Relaxed point defects in B4C (Cm)

Each is one defect in a periodic cell, named by the atoms that it adds and removes. Nearby atoms may have rearranged, and its site needn't be the most stable one. Unless it was free, the lattice is the bulk crystal's, which may come from another functional.

Mn in place of one B atom (B95C24Mn, charge +4), loosely relaxed in r2SCAN:
120
Lattice="-4.8624 0 8.8413 -8.7532 -5.5942 -0.0008 8.7532 -5.5942 0.0008" pbc="T T T"
B 0.845 -9.716 0.504
B -3.464 -6.959 0.487
B 0.88 -7.029 0.525
B 5.224 -6.965 0.532
B -3.468 -4.238 0.486
B 0.878 -4.169 0.522
B 5.232 -4.23 0.527
B 0.851 -1.482 0.508
B -2.009 -9.287 1.34
B -1.959 -7.493 1.328
B -6.462 -6.489 1.341
B -6.461 -4.712 1.342
B -1.96 -3.703 1.327
B -2.014 -1.911 1.341
B -0.583 -10.276 1.438
B -0.558 -6.503 1.432
B 2.378 -6.504 1.362
B -0.559 -4.694 1.428
B 2.381 -4.701 1.354
B -0.582 -0.922 1.436
B -4.889 -7.483 1.463
B 3.79 -7.5 1.466
B -4.892 -3.714 1.471
B 3.79 -3.701 1.46
B 0.9 -9.732 2.275
B -3.378 -6.975 2.285
B 0.943 -7.016 2.279
B 5.326 -6.961 2.285
B -3.377 -4.224 2.29
B 0.941 -4.179 2.277
B 5.325 -4.231 2.283
B 0.902 -1.463 2.275
Mn -4.952 -5.603 2.523
B -2.535 -8.411 2.817
B -7.012 -5.598 2.791
B 1.819 -5.596 2.805
B -2.534 -2.785 2.82
B -8.776 -5.602 2.928
B 0.025 -5.597 2.911
B -4.334 -8.421 2.952
B -4.333 -2.774 2.957
C 1.076 -8.392 3.104
C -3.197 -5.598 3.093
C 5.44 -5.597 3.101
C 1.076 -2.805 3.101
B -0.263 -8.363 3.599
B 4.098 -5.592 3.6
B -0.261 -2.834 3.602
C -1.608 -8.393 4.094
C -5.968 -5.587 4.07
C 2.758 -5.594 4.094
C -1.605 -2.804 4.1
C -5.07 -8.395 4.403
C -9.472 -5.598 4.402
B -2.435 -5.603 4.443
C -0.703 -5.591 4.397
B 6.307 -5.598 4.427
B -6.802 -2.8 4.41
C -5.067 -2.79 4.408
B 1.952 -2.796 4.408
B -5.891 -6.959 4.912
B -5.878 -4.231 4.915
B -1.567 -1.441 4.947
B -1.569 -9.753 4.951
B -1.553 -7.046 4.958
B 2.814 -6.947 4.952
B -1.554 -4.155 4.957
B 2.816 -4.241 4.95
B -4.428 -9.295 5.775
B -7.376 -7.459 5.837
B -4.425 -7.491 5.757
B -8.804 -6.495 5.755
B -0.056 -6.497 5.768
B -8.808 -4.703 5.755
B -0.043 -4.702 5.768
B -7.375 -3.722 5.844
B -4.419 -3.691 5.765
B -4.434 -1.899 5.772
B -3.007 -10.282 5.857
B 1.378 -7.501 5.853
B -3.008 -6.505 5.866
B -3.006 -4.702 5.867
B 1.378 -3.689 5.855
B -3.006 -0.909 5.861
B -1.487 -9.767 6.699
B -5.857 -6.956 6.688
B -1.484 -7.026 6.707
B 2.88 -6.971 6.702
B -5.856 -4.236 6.692
B -1.487 -4.176 6.711
B 2.888 -4.214 6.698
B -1.485 -1.426 6.697
B -4.994 -8.382 7.211
B -9.362 -5.599 7.212
B -0.612 -5.605 7.226
B -4.995 -2.802 7.216
B -6.782 -8.379 7.317
B -11.153 -5.599 7.327
B -2.409 -5.603 7.342
B -6.784 -2.812 7.322
C -1.354 -8.403 7.524
C -5.707 -5.596 7.511
C 3.004 -5.592 7.525
C -1.344 -2.792 7.52
B -2.707 -2.829 7.947
B -2.712 -8.376 7.961
B -7.057 -5.596 7.96
B 1.655 -5.594 7.994
C -4.043 -8.379 8.496
C -8.396 -5.598 8.491
C 0.32 -5.601 8.527
C -4.036 -2.816 8.492
C -7.506 -8.384 8.806
C -11.911 -5.595 8.799
B -4.853 -5.601 8.837
C -3.123 -5.601 8.823
B 3.88 -5.599 8.827
B -9.242 -2.812 8.826
C -7.51 -2.807 8.808
B -0.487 -2.79 8.826

Mn in place of one B atom (B95C24Mn, charge +2, atomic moments summing to 2.2 μB), loosely relaxed in r2SCAN:
120
Lattice="-4.8624 0 8.8413 -8.7532 -5.5942 -0.0008 8.7532 -5.5942 0.0008" pbc="T T T"
B 0.841 -9.721 0.517
B -3.475 -6.969 0.496
B 0.881 -7.029 0.525
B 5.243 -6.959 0.528
B -3.473 -4.231 0.494
B 0.878 -4.168 0.525
B 5.249 -4.238 0.525
B 0.843 -1.474 0.517
B -2.006 -9.29 1.339
B -1.965 -7.497 1.33
B -6.463 -6.504 1.349
B -6.468 -4.7 1.348
B -1.961 -3.698 1.33
B -2.007 -1.91 1.337
B -0.591 -10.278 1.434
B -4.913 -7.516 1.436
B -0.558 -6.502 1.434
B 2.38 -6.501 1.356
B -0.557 -4.693 1.431
B 2.382 -4.701 1.351
B -4.908 -3.679 1.447
B 3.805 -3.712 1.449
B -0.59 -0.913 1.434
B 3.805 -7.486 1.453
B 0.888 -9.745 2.282
B -3.373 -6.986 2.288
B 0.947 -7.018 2.277
B 5.328 -6.961 2.28
B -3.361 -4.212 2.288
B 0.947 -4.177 2.277
B 5.327 -4.234 2.278
B 0.889 -1.45 2.281
Mn -4.914 -5.59 2.472
B -2.537 -8.411 2.814
B -7.035 -5.599 2.839
B 1.824 -5.597 2.8
B -2.533 -2.784 2.815
B -4.331 -8.42 2.943
B -8.792 -5.6 2.919
B 0.028 -5.597 2.912
B -4.33 -2.778 2.947
C 1.074 -8.393 3.105
C -3.147 -5.598 3.091
C 5.443 -5.599 3.104
C 1.074 -2.805 3.102
B -0.26 -8.373 3.607
B 4.102 -5.595 3.6
B -0.258 -2.82 3.608
C -1.604 -8.391 4.097
C -6.039 -5.597 4.088
C 2.763 -5.595 4.092
C -1.602 -2.8 4.1
B -6.799 -8.394 4.417
C -5.071 -8.393 4.401
C -9.476 -5.595 4.408
C -0.692 -5.592 4.406
B -6.799 -2.802 4.418
C -5.07 -2.798 4.403
B -2.444 -0.003 4.433
B -2.427 -5.598 4.451
B -5.904 -6.947 4.916
B -5.897 -4.245 4.917
B -1.568 -9.753 4.957
B -1.553 -7.038 4.962
B 2.815 -6.955 4.952
B -1.551 -4.157 4.963
B 2.818 -4.237 4.951
B -1.564 -1.439 4.957
B -4.428 -9.291 5.772
B -7.373 -7.468 5.837
B -4.422 -7.486 5.759
B 1.375 -7.493 5.85
B -8.807 -6.497 5.768
B -0.044 -6.498 5.772
B -8.808 -4.698 5.766
B -0.043 -4.696 5.773
B -7.371 -3.725 5.84
B -4.42 -3.708 5.765
B -4.429 -1.904 5.771
B -3.01 -10.279 5.861
B -3.006 -6.509 5.86
B -3.007 -4.685 5.861
B 1.378 -3.7 5.854
B -3.01 -0.912 5.864
B -1.49 -9.768 6.702
B -5.857 -6.961 6.682
B -1.482 -7.019 6.703
B 2.885 -6.976 6.696
B -5.856 -4.233 6.682
B -1.483 -4.176 6.704
B 2.891 -4.216 6.695
B -1.489 -1.425 6.701
B -4.993 -8.384 7.207
B -9.367 -5.596 7.216
B -0.611 -5.598 7.22
B -4.995 -2.808 7.209
B -6.78 -8.384 7.314
B -11.163 -5.597 7.328
B -2.408 -5.598 7.331
B -6.78 -2.811 7.315
C -1.356 -8.397 7.527
C -5.715 -5.597 7.516
C 3.012 -5.594 7.517
C -1.358 -2.796 7.526
B -2.711 -8.377 7.965
B -7.063 -5.599 7.964
B 1.664 -5.601 7.976
B -2.713 -2.819 7.965
C -4.043 -8.383 8.497
C -8.401 -5.599 8.498
C 0.334 -5.602 8.513
C -4.045 -2.811 8.498
C -7.508 -8.397 8.802
C -11.915 -5.596 8.808
B -4.856 -5.599 8.838
C -3.123 -5.598 8.819
B 3.877 -5.598 8.828
B -9.236 -2.798 8.829
C -7.507 -2.799 8.804
B -0.481 -2.806 8.83

Mn in place of one B atom (B95C24Mn, atomic moments summing to 3.6 μB), loosely relaxed in r2SCAN:
120
Lattice="-4.8624 0 8.8413 -8.7532 -5.5942 -0.0008 8.7532 -5.5942 0.0008" pbc="T T T"
B -4.366 -8.389 0.001
B 0.014 -5.593 0.001
B -4.367 -2.798 0.001
B 0.842 -9.734 0.528
B -3.468 -6.963 0.518
B 0.888 -7.025 0.529
B 5.25 -6.952 0.532
B -3.465 -4.222 0.518
B 0.885 -4.159 0.529
B 5.253 -4.233 0.531
B 0.845 -1.451 0.527
B -1.997 -9.296 1.342
B -1.964 -7.503 1.329
B -6.433 -6.518 1.343
B -6.433 -4.669 1.341
B -1.963 -3.683 1.33
B -1.997 -1.89 1.341
B -0.593 -10.277 1.426
B -4.928 -7.494 1.436
B -0.553 -6.5 1.433
B 2.391 -6.494 1.356
B -0.554 -4.683 1.431
B 2.391 -4.693 1.354
B -4.928 -3.69 1.437
B -0.593 -0.906 1.428
B 3.815 -7.484 1.452
B 3.816 -3.7 1.454
B 0.893 -9.752 2.281
B -3.327 -6.958 2.293
B 0.952 -7.013 2.279
B 5.331 -6.964 2.284
B -3.323 -4.225 2.292
B 0.951 -4.171 2.28
B 5.332 -4.22 2.283
B 0.895 -1.432 2.281
Mn -4.955 -5.591 2.605
B -2.531 -8.402 2.8
B 1.827 -5.591 2.8
B -2.531 -2.781 2.8
B -4.324 -8.389 2.929
B -8.789 -5.593 2.91
B -7.057 -5.591 2.886
B 0.03 -5.593 2.914
B -4.324 -2.796 2.929
C 1.075 -8.385 3.108
C -3.146 -5.591 3.08
C 5.453 -5.593 3.108
C 1.075 -2.8 3.108
B -0.26 -8.379 3.602
B 4.109 -5.592 3.587
B -0.259 -2.806 3.602
C -1.599 -8.391 4.099
C -6.096 -5.593 4.144
C 2.772 -5.591 4.091
C -1.599 -2.792 4.099
B -6.798 -8.386 4.428
C -5.066 -8.38 4.402
C -9.474 -5.591 4.409
B -2.441 -5.593 4.436
C -0.688 -5.591 4.412
B -6.798 -2.8 4.428
C -5.066 -2.802 4.402
B -2.441 0.001 4.437
B -5.933 -6.93 4.936
B -5.93 -4.256 4.936
B 2.825 -4.229 4.949
B -1.564 -9.75 4.961
B -1.551 -7.024 4.958
B 2.822 -6.956 4.95
B -1.552 -4.16 4.959
B -1.561 -1.435 4.96
B -4.425 -9.285 5.774
B -4.426 -7.48 5.762
B -8.804 -6.495 5.776
B -0.04 -6.493 5.777
B -8.804 -4.693 5.774
B -0.04 -4.695 5.775
B -4.426 -3.707 5.764
B -4.425 -1.902 5.771
B -3.007 -10.277 5.867
B -7.376 -7.484 5.858
B 1.38 -7.48 5.859
B -3.002 -6.502 5.86
B -3.003 -4.682 5.858
B -7.375 -3.701 5.86
B 1.381 -3.704 5.86
B -3.007 -0.908 5.868
B -1.488 -9.765 6.707
B -5.861 -6.965 6.693
B -1.48 -7.014 6.701
B 2.893 -6.968 6.696
B -5.861 -4.219 6.692
B -1.48 -4.171 6.702
B 2.896 -4.217 6.695
B -1.486 -1.42 6.707
B -4.988 -8.383 7.211
B -9.363 -5.592 7.223
B -0.606 -5.592 7.22
B -4.989 -2.801 7.211
B -6.779 -8.396 7.323
B -11.163 -5.593 7.335
B -2.401 -5.593 7.329
B -6.779 -2.79 7.323
C -1.354 -8.39 7.531
C -5.717 -5.593 7.524
C 3.018 -5.591 7.519
C -1.353 -2.796 7.531
B -2.702 -8.382 7.989
B -7.061 -5.592 7.983
B 1.671 -5.593 7.986
B -2.702 -2.802 7.989
C -4.04 -8.384 8.503
C -8.398 -5.591 8.504
C 0.338 -5.593 8.514
C -4.04 -2.799 8.503
C -7.498 -8.403 8.81
C -11.904 -5.591 8.822
C -3.115 -5.591 8.822
B 3.879 -5.593 8.839
C -7.499 -2.779 8.81

Mn in place of one B atom (B95C24Mn, charge -2, atomic moments summing to 2 μB), loosely relaxed in r2SCAN:
120
Lattice="-4.8624 0 8.8413 -8.7532 -5.5942 -0.0008 8.7532 -5.5942 0.0008" pbc="T T T"
B -4.373 -8.377 0.008
B 0.013 -5.601 0.005
B 8.711 -5.606 0.004
B -3.477 -6.958 0.532
B 0.882 -7.046 0.533
B 5.276 -6.939 0.525
B 0.878 -4.16 0.529
B 5.238 -4.223 0.534
B 0.859 -1.438 0.541
B 0.715 -9.719 0.551
B -3.53 -4.236 0.558
B -6.466 -4.612 1.163
B -5.116 -3.578 1.227
B -1.985 -7.5 1.344
B 2.391 -6.47 1.339
B -1.98 -3.697 1.327
B -1.985 -1.9 1.348
B -0.641 -10.313 1.444
B -2.018 -9.305 1.355
B -4.94 -7.468 1.449
B 3.831 -7.441 1.422
B -6.364 -6.469 1.359
B -0.558 -6.504 1.441
B -0.561 -4.686 1.431
B 2.381 -4.68 1.352
B -0.593 -0.919 1.442
B 3.805 -3.686 1.455
B 0.887 -9.768 2.261
B 0.955 -7.011 2.28
B 5.327 -6.977 2.281
B -3.382 -6.938 2.312
B -3.245 -4.275 2.337
B 0.945 -4.17 2.282
B 5.315 -4.216 2.286
B 0.92 -1.431 2.273
Mn -5.019 -5.27 2.46
B -2.551 -8.396 2.801
B 1.825 -5.588 2.799
B -2.541 -2.792 2.796
B -4.338 -8.384 2.924
B -8.741 -5.597 2.925
B -7.018 -5.611 2.918
B 0.026 -5.595 2.918
B -4.356 -2.851 2.888
C 1.076 -8.391 3.098
C -3.177 -5.613 3.087
C 5.461 -5.598 3.107
C 1.086 -2.804 3.109
B -0.267 -8.397 3.567
B 4.117 -5.603 3.579
B -0.261 -2.788 3.567
C -1.599 -8.391 4.093
C -6.053 -5.597 4.125
C 2.778 -5.591 4.086
C -1.593 -2.797 4.094
B -6.79 -8.385 4.431
C -5.061 -8.38 4.404
B -11.176 -5.595 4.429
C -9.453 -5.594 4.413
B -2.474 -5.606 4.438
C -0.692 -5.596 4.417
B -6.803 -2.812 4.424
C -5.075 -2.817 4.386
B 2.822 -6.963 4.939
B -5.904 -6.926 4.928
B -5.924 -4.272 4.933
B -1.556 -9.749 4.963
B -1.554 -7.026 4.964
B -1.552 -4.169 4.955
B 2.835 -4.226 4.954
B -1.547 -1.439 4.955
B -4.407 -9.288 5.778
B -4.406 -7.489 5.769
B -8.795 -6.498 5.782
B -0.052 -6.504 5.788
B -8.804 -4.695 5.784
B -0.041 -4.701 5.779
B -4.421 -3.71 5.756
B -4.419 -1.905 5.753
B -2.998 -0.911 5.846
B -2.998 -10.28 5.855
B -7.356 -7.484 5.862
B 1.382 -7.488 5.855
B -2.998 -6.508 5.868
B -3 -4.687 5.855
B -7.37 -3.706 5.863
B 1.392 -3.703 5.866
B -5.838 -9.809 6.7
B -1.493 -9.754 6.719
B -5.84 -6.975 6.696
B -1.507 -7.04 6.716
B 2.901 -6.97 6.682
B -5.853 -4.219 6.691
B -1.484 -4.177 6.701
B -1.487 -1.423 6.702
B -4.918 -8.384 7.226
B -9.371 -5.594 7.223
B -0.617 -5.602 7.22
B -4.973 -2.798 7.201
B -6.751 -8.397 7.333
B -11.189 -5.597 7.314
B -2.408 -5.606 7.327
B -6.76 -2.786 7.32
C -1.373 -8.386 7.536
C -5.722 -5.595 7.528
C 3.002 -5.602 7.51
C -1.354 -2.799 7.529
B -7.068 -5.581 7.994
B 1.662 -5.582 7.988
B -2.693 -2.788 8.021
B -2.512 -8.631 8.493
C -4.012 -8.404 8.54
C -8.406 -5.589 8.505
C 0.333 -5.575 8.514
C -4.038 -2.795 8.509
C -7.492 -8.399 8.821
C -11.955 -5.614 8.779
C -3.122 -5.591 8.82
B -9.152 -2.772 8.765
C -7.463 -2.76 8.806

Mn in place of one B atom (B95C24Mn, charge -4, atomic moments summing to 3.7 μB), loosely relaxed in r2SCAN:
120
Lattice="-4.8624 0 8.8413 -8.7532 -5.5942 -0.0008 8.7532 -5.5942 0.0008" pbc="T T T"
B 0.02 -5.612 0.005
B 4.361 -2.805 0.012
B 0.893 -9.764 0.534
B -3.497 -6.962 0.534
B 0.894 -7.034 0.53
B 5.293 -6.938 0.457
B -3.488 -4.221 0.502
B 0.898 -4.152 0.497
B 5.263 -4.233 0.526
B 0.9 -1.441 0.514
B 2.406 -6.484 1.339
B 2.402 -4.693 1.335
B -1.945 -3.677 1.287
B -1.939 -1.885 1.266
B -0.563 -10.29 1.417
B -1.993 -9.304 1.353
B -4.932 -7.488 1.445
B -1.988 -7.5 1.35
B 3.858 -7.445 1.359
B -6.349 -6.504 1.366
B -0.554 -6.506 1.437
B -6.347 -4.698 1.376
B -0.541 -4.686 1.404
B -4.915 -3.677 1.431
B 3.821 -3.708 1.442
B -0.539 -0.904 1.399
B 5.443 -6.902 2.168
B -3.306 -4.258 2.201
B 0.942 -9.777 2.273
B 0.966 -7.025 2.269
B -3.432 -6.947 2.297
B 0.958 -4.177 2.257
B 5.321 -4.237 2.302
B 0.953 -1.423 2.267
B -2.489 -2.765 2.706
B -2.523 -8.397 2.795
B -6.913 -5.608 2.833
B 1.852 -5.587 2.797
B -4.277 -2.619 2.818
B -4.336 -8.394 2.91
B -8.734 -5.599 2.894
B 0.038 -5.603 2.888
C 1.044 -8.4 3.035
C -3.21 -5.592 3.017
C 5.418 -5.604 3.079
C 1.079 -2.803 3.096
B -0.26 -2.805 3.574
B 4.117 -6.102 3.721
B -0.145 -8.463 3.831
Mn -4.588 -4.465 3.893
C -1.588 -8.42 4.109
C 2.733 -5.558 4.105
C -1.602 -2.799 4.065
C -6.124 -5.628 4.186
C -4.73 -1.991 4.193
B -6.804 -8.396 4.432
C -5.073 -8.404 4.396
C -9.478 -5.608 4.399
B -2.468 -5.621 4.366
C -0.695 -5.595 4.391
B 6.284 -5.622 4.407
B 1.769 -8.48 4.463
B -5.923 -6.959 4.933
B -1.567 -7.048 4.94
B 2.667 -6.991 4.864
B -1.581 -4.178 4.926
B 2.808 -4.245 4.923
B -1.557 -1.439 4.948
B -1.613 -9.778 4.96
B -6.205 -4.331 5.072
B -4.359 -2.002 5.74
B -4.444 -9.32 5.761
B -4.431 -7.519 5.76
B 1.33 -7.485 5.848
B -8.802 -6.502 5.781
B -3.001 -6.54 5.847
B -0.062 -6.481 5.765
B -8.87 -4.713 5.797
B -0.067 -4.693 5.75
B -3.037 -10.328 5.864
B -7.372 -7.496 5.864
B -3.052 -4.741 5.876
B -4.541 -3.84 5.912
B -7.542 -3.713 5.906
B 1.37 -3.711 5.857
B -2.994 -0.962 5.938
B 2.89 -6.996 6.643
B -1.53 -9.793 6.704
B -5.861 -7.002 6.695
B -1.488 -7.024 6.682
B -1.509 -4.171 6.674
B 2.884 -4.241 6.687
B -1.463 -1.437 6.705
B -5.97 -4.267 6.778
B -4.994 -8.415 7.209
B -9.373 -5.61 7.226
B -0.625 -5.585 7.198
B -5.064 -2.832 7.213
B -6.788 -8.414 7.328
B -11.148 -5.611 7.347
B -2.409 -5.614 7.316
B -6.846 -2.828 7.317
C -1.361 -8.403 7.51
C 3.052 -5.62 7.511
C -1.362 -2.811 7.521
C -5.738 -5.676 7.568
B -2.77 -2.743 7.807
B 1.695 -5.626 7.919
B -2.699 -8.393 7.991
B -7.076 -5.554 7.996
C -4.033 -8.401 8.501
C -8.419 -5.595 8.503
C 0.36 -5.568 8.452
C -4.054 -2.792 8.477
C -7.507 -8.399 8.816
B -0.471 -8.383 8.818
B -13.591 -5.599 8.828
C -11.857 -5.603 8.832
C -3.117 -5.587 8.807
C -7.497 -2.781 8.775

Mn in place of one B atom (B95C24Mn, charge -3, atomic moments summing to 1.1 μB), loosely relaxed in r2SCAN:
120
Lattice="-4.8624 0 8.8413 -8.7532 -5.5942 -0.0008 8.7532 -5.5942 0.0008" pbc="T T T"
B -4.372 -2.807 0.004
B 0.856 -9.765 0.538
B 0.871 -7.038 0.523
B 5.229 -6.964 0.534
B 5.285 -4.256 0.528
B -3.484 -4.215 0.528
B 0.876 -4.148 0.529
B 0.704 -1.473 0.539
B -3.699 -6.796 0.686
B -5.183 -7.651 1.201
B -6.49 -6.584 1.158
B -1.989 -9.296 1.343
B -2.024 -7.481 1.265
B 2.372 -6.519 1.347
B 2.394 -4.731 1.331
B -1.994 -3.698 1.346
B -0.592 -10.272 1.439
B 3.798 -7.504 1.448
B -0.578 -6.513 1.415
B -6.346 -4.727 1.363
B -0.564 -4.691 1.434
B 3.828 -3.751 1.42
B -2.024 -1.888 1.353
B -0.648 -0.88 1.444
B -4.945 -3.728 1.451
B 0.925 -9.768 2.266
B 0.936 -7.027 2.273
B 5.309 -6.97 2.283
B -3.213 -6.869 2.34
B -3.395 -4.248 2.316
B 0.95 -4.186 2.272
B 5.331 -4.207 2.27
B 0.873 -1.428 2.252
Mn -5.014 -5.981 2.4
B -2.558 -8.381 2.781
B 1.817 -5.608 2.791
B -2.561 -2.792 2.8
B -4.378 -8.276 2.873
B -8.725 -5.599 2.922
B -6.993 -5.589 2.904
B 0.017 -5.602 2.909
B -4.34 -2.803 2.923
C 1.081 -8.392 3.103
C -3.182 -5.559 3.107
C 5.473 -5.586 3.095
C 1.076 -2.805 3.088
B -0.273 -8.405 3.545
B 4.119 -5.564 3.536
B -0.269 -2.791 3.549
C -1.598 -8.384 4.085
C -6.031 -5.593 4.108
C 2.785 -5.603 4.069
C -1.598 -2.796 4.087
B -6.801 -8.378 4.414
C -5.072 -8.367 4.377
B -11.171 -5.598 4.416
C -9.444 -5.593 4.408
B -2.479 -5.573 4.45
C -0.697 -5.594 4.414
B -6.791 -2.81 4.427
C -5.062 -2.808 4.402
B -1.549 -9.748 4.942
B -1.551 -7.017 4.95
B 2.836 -6.965 4.946
B -5.919 -6.918 4.922
B -5.901 -4.275 4.921
B 2.832 -4.228 4.92
B -1.551 -4.16 4.968
B -1.546 -1.438 4.957
B -4.415 -9.289 5.739
B -2.998 -10.28 5.829
B -4.419 -7.484 5.752
B -8.801 -6.497 5.786
B -0.04 -6.492 5.78
B -8.796 -4.694 5.777
B -0.048 -4.689 5.781
B -4.411 -3.709 5.771
B 1.389 -3.706 5.841
B -4.408 -1.907 5.77
B -2.996 -0.911 5.843
B -7.364 -7.487 5.853
B 1.393 -7.489 5.859
B -2.999 -6.497 5.859
B -2.993 -4.674 5.873
B -7.356 -3.706 5.859
B -1.496 -9.765 6.691
B -5.857 -6.98 6.688
B -1.482 -7.011 6.696
B -5.847 -4.222 6.695
B 2.913 -4.229 6.658
B -1.498 -4.139 6.724
B -5.841 -1.385 6.696
B -1.49 -1.437 6.714
B -4.968 -8.401 7.187
B -9.381 -5.586 7.217
B -0.614 -5.585 7.22
B -4.915 -2.811 7.224
B -6.753 -8.435 7.312
B -11.199 -5.595 7.3
B -2.404 -5.584 7.327
B -6.753 -2.796 7.329
C -1.359 -8.39 7.524
C -5.747 -5.605 7.533
C 2.99 -5.588 7.497
C -1.354 -2.792 7.543
B -2.691 -8.415 8.032
B -7.087 -5.644 8.038
B 1.652 -5.58 7.987
C -4.04 -8.404 8.504
C -8.438 -5.568 8.503
C 0.326 -5.618 8.517
C -4.003 -2.789 8.536
B -2.486 -2.558 8.529
C -7.427 -8.514 8.782
B -9.089 -8.366 8.758
C -11.973 -5.583 8.763
B -4.853 -5.595 8.84
C -3.125 -5.601 8.816
B 3.835 -5.586 8.837
C -7.494 -2.776 8.819

Mn in place of one B atom (B95C24Mn, charge -1, atomic moments summing to 2.9 μB), loosely relaxed in r2SCAN:
120
Lattice="-4.8624 0 8.8413 -8.7532 -5.5942 -0.0008 8.7532 -5.5942 0.0008" pbc="T T T"
B -4.36 -8.387 0.001
B 0.013 -5.594 0.001
B 8.718 -5.591 0.011
B 0.828 -9.746 0.534
B -3.477 -6.963 0.528
B 0.885 -7.029 0.53
B 5.254 -6.95 0.53
B -3.481 -4.22 0.531
B 0.881 -4.156 0.529
B 5.254 -4.232 0.532
B 0.856 -1.437 0.528
B -1.997 -9.296 1.345
B -1.973 -7.5 1.334
B -6.409 -4.633 1.328
B -1.978 -3.69 1.333
B -1.995 -1.897 1.346
B -0.597 -10.278 1.426
B -4.954 -7.505 1.429
B 3.818 -7.472 1.444
B -6.418 -6.54 1.37
B -0.556 -6.501 1.435
B 2.39 -6.489 1.351
B -0.559 -4.683 1.431
B 2.388 -4.691 1.35
B -4.978 -3.658 1.399
B -0.591 -0.92 1.434
B 3.815 -3.701 1.45
B 0.889 -9.76 2.283
B 0.952 -7.014 2.279
B 5.333 -6.965 2.282
B -3.331 -6.946 2.312
B -3.324 -4.247 2.313
B 0.947 -4.171 2.28
B 5.331 -4.219 2.284
B 0.884 -1.435 2.286
Mn -4.966 -5.568 2.545
B -2.54 -8.402 2.801
B 1.825 -5.591 2.798
B -2.546 -2.786 2.799
B -4.33 -8.383 2.925
B -8.765 -5.591 2.92
B -7.037 -5.605 2.886
B 0.029 -5.593 2.914
B -4.337 -2.806 2.914
C 1.075 -8.383 3.107
C -3.131 -5.592 3.076
C 5.461 -5.592 3.11
C 1.076 -2.806 3.112
B -0.263 -8.387 3.587
B 4.115 -5.595 3.581
B -0.267 -2.8 3.579
C -1.599 -8.392 4.098
C -6.077 -5.592 4.131
C 2.776 -5.591 4.086
C -1.602 -2.792 4.095
B -6.795 -8.384 4.428
C -5.065 -8.379 4.401
B -11.187 -5.593 4.437
C -9.466 -5.591 4.413
B -2.443 -5.595 4.43
C -0.683 -5.591 4.415
B -6.798 -2.803 4.427
C -5.068 -2.804 4.396
B 2.824 -6.958 4.946
B -5.925 -6.923 4.93
B -5.926 -4.263 4.932
B 2.829 -4.227 4.947
B -1.561 -9.75 4.963
B -1.548 -7.024 4.957
B -1.548 -4.161 4.957
B -1.557 -1.436 4.96
B -4.42 -9.286 5.773
B -4.42 -7.482 5.761
B -8.802 -6.495 5.779
B -0.039 -6.493 5.779
B -8.803 -4.693 5.779
B -0.039 -4.693 5.776
B -4.423 -3.706 5.76
B -4.423 -1.902 5.766
B -3.004 -10.277 5.866
B -7.37 -7.482 5.857
B 1.383 -7.482 5.857
B -2.998 -6.501 5.857
B -2.999 -4.681 5.852
B -7.372 -3.701 5.861
B 1.385 -3.703 5.859
B -3.004 -0.907 5.866
B -1.489 -9.763 6.711
B -5.858 -6.967 6.692
B -1.481 -7.014 6.699
B 2.896 -6.967 6.692
B -5.857 -4.218 6.691
B -1.48 -4.17 6.701
B 2.899 -4.218 6.693
B -1.487 -1.42 6.708
B -4.978 -8.385 7.211
B -9.366 -5.592 7.227
B -0.607 -5.591 7.219
B -4.983 -2.798 7.208
B -6.773 -8.397 7.323
B -11.173 -5.592 7.339
B -2.403 -5.594 7.323
B -6.774 -2.787 7.323
C -1.357 -8.382 7.527
C -5.723 -5.593 7.526
C 3.011 -5.593 7.517
C -1.352 -2.798 7.532
B -7.067 -5.59 7.992
B 1.667 -5.591 7.988
B -2.692 -2.786 8.022
B -2.679 -8.422 8.071
C -4.044 -8.391 8.511
C -8.403 -5.591 8.508
C 0.336 -5.589 8.514
C -4.041 -2.794 8.505
C -7.492 -8.406 8.812
C -11.924 -5.592 8.819
C -3.118 -5.59 8.819
B -9.221 -2.793 8.834
C -7.491 -2.773 8.81
